Relaxed crystal structures

Ga2AlAsTe3 (Cc), relaxed in HSE06:
{"group": "Cc", "cell": {"a": 8.311, "b": 16.823, "c": 7.155, "beta": 125.45}, "sites": [["Ga", "4a", 0.5, 0.9304, 0], ["Ga", "4a", 0.4803, 0.1841, 0.0005], ["Al", "4a", -0.0184, 0.1918, -0.0239], ["As", "4a", 0.3529, 0.1865, 0.2388], ["Te", "4a", 0.8763, 0.9369, 0.2423], ["Te", "4a", 0.3341, 0.9411, 0.2267], ["Te", "4a", 0.8726, 0.1824, 0.2606]]}

Cd2GeTe4 (I-4), relaxed in HSE06:
{"group": "I-4", "cell": {"a": 6.185, "c": 12.366}, "sites": [["Cd", "2a", 0, 0, 0], ["Cd", "2c", 0, 0.5, 0.25], ["Ge", "2b", 0, 0, 0.5], ["Te", "8g", 0.2033, 0.2585, 0.6314]]}

Zn2GeTe4 (I-4), relaxed in HSE06:
{"group": "I-4", "cell": {"a": 5.958, "c": 12.002}, "sites": [["Zn", "2a", 0, 0, 0], ["Zn", "2c", 0, 0.5, 0.25], ["Ge", "2b", 0, 0, 0.5], ["Te", "8g", 0.2252, 0.262, 0.6331]]}
